Relaxed surfaces of Bi4O21In6Ga4Sc2 (Cm)

Miller indices refer to the conventional cell with roughly a = 5.7 Å, b = 9.8 Å, c = 18.6 Å, beta = 97.3°. A slab's termination, or an adsorbate's site, needn't be the most stable one. Unless it was free, the lattice is the bulk crystal's, which may come from another functional.

A (001) slab (8 Bi, 8 Ga, 12 In, 42 O and 4 Sc atoms), relaxed in r2SCAN with the first 44 atoms held:
74
Lattice="5.7385 0 0 0 9.7676 0 0 0 33.4405" pbc="T T F"
O 1.802 0 11.863
O 4.861 1.577 11.933
O 1.992 3.307 11.933
O 4.671 4.884 11.863
O 1.992 6.46 11.933
O 4.861 8.191 11.933
Bi 5.592 0 13.687
Bi 2.723 4.884 13.687
O 3.842 0 15.058
O 0.973 4.884 15.058
O 0.598 1.439 15.41
O 3.467 3.445 15.41
O 3.467 6.323 15.41
O 0.598 8.329 15.41
In 4.324 1.654 16.357
In 1.455 3.229 16.357
In 1.455 6.538 16.357
In 4.324 8.113 16.357
Ga 1.311 0 16.623
Ga 4.18 4.884 16.623
O 2.388 1.473 17.358
O 5.257 3.411 17.358
O 5.257 6.356 17.358
O 2.388 8.295 17.358
O 5.342 0 17.495
O 2.472 4.884 17.495
O 4.299 1.657 19.309
O 1.43 3.226 19.309
O 1.43 6.541 19.309
O 4.299 8.11 19.309
O 1.442 0 19.433
Ga 5.264 0 19.429
Ga 2.408 1.616 19.409
Ga 5.277 3.268 19.409
Ga 2.395 4.884 19.429
O 4.311 4.884 19.433
Ga 5.277 6.5 19.409
Ga 2.408 8.152 19.409
O 5.264 0 21.353
O 2.429 1.647 21.361
O 5.298 3.237 21.361
O 2.394 4.884 21.353
O 5.298 6.53 21.361
O 2.429 8.121 21.361
Bi 5.642 3.289 7.697
Bi 2.974 4.884 7.676
Bi 5.642 6.479 7.697
O 2.866 4.884 9.741
O 0.119 0 9.764
O 5.717 3.259 9.776
O 5.717 6.509 9.776
O 2.881 1.727 9.858
O 2.881 8.041 9.858
In 3.877 0 10.618
Sc 1.044 1.52 10.799
Sc 1.044 8.248 10.799
Sc 3.824 3.117 10.997
In 0.885 4.884 10.981
Sc 3.824 6.65 10.997
In 1.465 0 22.313
In 4.301 1.689 22.43
In 4.301 8.079 22.43
In 1.469 3.319 22.515
In 1.469 6.449 22.515
In 4.32 4.884 22.62
O 0.5 1.559 23.535
O 3.348 3.206 23.518
O 0.487 4.884 23.545
O 3.348 6.561 23.518
O 0.5 8.209 23.535
O 3.367 0 23.574
Bi 3.518 0 25.743
Bi 0.423 1.552 25.673
Bi 0.423 8.216 25.673

A (001) slab (4 Bi, 4 Ga, 6 In, 21 O and 2 Sc atoms), relaxed in r2SCAN with the first 18 atoms held:
37
Lattice="5.6643 0 0 -2.7575 4.9478 0 0 0 31.6506" pbc="T T F"
O 4.715 1.656 13.073
O -0.849 4.925 13.073
Ga 3.793 0.005 13.172
Ga 0.969 1.649 13.192
Ga -1.842 3.315 13.172
O 1.939 3.301 13.196
O 3.777 0.039 15.124
O 0.969 1.649 15.116
O -1.805 3.318 15.124
In 1.896 0.012 16.241
In -0.913 1.662 16.241
In 1.949 3.318 16.198
O 0.002 0.004 17.294
O 2.853 1.669 17.308
O 0.069 3.304 17.308
Bi 2.865 1.657 19.717
Bi 0.052 3.309 19.717
Bi 0.008 0.014 19.754
Bi 1.108 1.886 7.478
O 0.252 0.429 8.77
O 2.705 1.883 9.126
O 0.328 3.28 9.126
In 1.929 0.004 10.117
In -0.936 1.686 10.117
Ga 1.873 3.188 10.396
O 3.696 3.374 11.085
O 1.148 4.87 11.085
O 1.002 1.705 11.236
O 2.871 1.64 21.846
O 0.035 3.306 21.846
O 0.018 0.031 21.861
Sc 4.742 1.649 23.19
In 1.934 3.292 23.196
Sc -0.868 4.945 23.19
O 3.754 0.058 23.926
O 0.943 1.605 23.928
O -1.777 3.307 23.926

A (001) slab (12 Bi, 12 Ga, 18 In, 63 O and 6 Sc atoms), relaxed in r2SCAN with the first 54 atoms held:
111
Lattice="5.6643 0 0 2.6081 14.8433 0 0 0 33.4041" pbc="T T F"
O 1.909 0.023 13.073
O 1.808 3.291 13.073
O 4.666 4.97 13.073
O 4.566 8.239 13.073
O 1.76 9.918 13.073
O 7.323 13.187 13.073
Ga 0.915 1.632 13.172
O 4.697 1.647 13.196
Ga 3.727 3.298 13.192
Ga 0.886 4.943 13.172
O 1.79 6.594 13.196
Ga 3.673 6.58 13.172
Ga 6.484 8.246 13.192
Ga 3.643 9.891 13.172
O 4.548 11.542 13.196
Ga 6.43 11.528 13.172
Ga 3.577 13.194 13.192
Ga 6.401 14.839 13.172
O 0.952 1.63 15.124
O 3.726 3.299 15.116
O 0.87 4.909 15.124
O 3.71 6.577 15.124
O 6.484 8.247 15.116
O 3.628 9.857 15.124
O 6.467 11.525 15.124
O 3.577 13.195 15.116
O 6.385 14.805 15.124
In 4.707 1.63 16.198
In 1.845 3.286 16.241
In 4.654 4.936 16.241
In 1.8 6.578 16.198
In 4.602 8.234 16.241
In 1.747 9.884 16.241
In 4.557 11.526 16.198
In 7.36 13.181 16.241
In 4.504 14.832 16.241
O 2.826 1.643 17.308
O 5.61 3.279 17.308
O 2.76 4.944 17.294
O 5.584 6.591 17.308
O 2.704 8.227 17.308
O 5.517 9.892 17.294
O 2.677 11.539 17.308
O 5.461 13.175 17.308
O 2.61 14.84 17.294
Bi 2.81 1.639 19.717
Bi 5.623 3.291 19.717
Bi 5.567 6.586 19.717
Bi 2.716 8.239 19.717
Bi 2.661 11.534 19.717
Bi 5.473 13.187 19.717
Bi 2.766 4.934 19.754
Bi 5.523 9.882 19.754
Bi 2.616 14.83 19.754
Bi 3.935 3 7.637
Bi 3.886 12.79 7.671
O 2.951 14.345 8.72
O 3.052 4.468 8.788
O 2.915 11.575 9.048
O 5.454 13.094 9.011
O 3.095 1.663 9.092
O 5.498 3.019 9.092
O 5.712 6.591 9.215
O 2.592 8.142 9.171
O 5.44 10.07 9.184
In 4.548 8.25 9.967
In 7.369 9.841 10.069
In 1.841 3.303 10.196
In 4.679 5.055 10.214
Ga 1.673 6.82 10.242
In 7.436 13.138 10.196
In 4.572 14.792 10.172
Ga 4.669 1.76 10.428
Ga 4.621 11.37 10.362
O 3.947 0.087 11.07
O 0.822 1.566 11.075
O 0.995 4.989 11.112
O 3.445 6.517 11.111
O 3.792 3.229 11.233
O 6.453 8.204 11.236
O 3.615 9.989 11.179
O 6.385 11.577 11.161
O 3.719 13.057 11.188
O 2.788 1.609 21.956
O 5.625 3.337 21.951
O 2.816 4.935 21.959
O 5.641 6.709 22.026
O 5.531 9.882 22.025
O 2.545 11.457 22.049
O 5.572 13.145 21.98
O 2.623 14.751 21.979
O 2.654 8.314 22.104
Sc 4.555 8.109 23.044
Sc 7.378 9.883 23.03
In 4.491 11.637 22.978
In 4.679 1.666 23.188
Sc 1.829 3.262 23.217
In 1.829 6.474 23.173
Sc 7.372 13.318 23.217
Sc 1.886 0.038 23.251
Sc 4.654 4.872 23.254
O 0.956 1.629 24.013
O 3.683 3.334 24.032
O 6.512 4.882 24.046
O 3.739 6.615 24.034
O 3.553 13.196 24.023
O 6.362 14.783 24.05
O 3.77 9.887 24.235
O 6.301 8.51 24.31
O 6.321 11.329 24.295
Bi 5.403 9.932 25.559
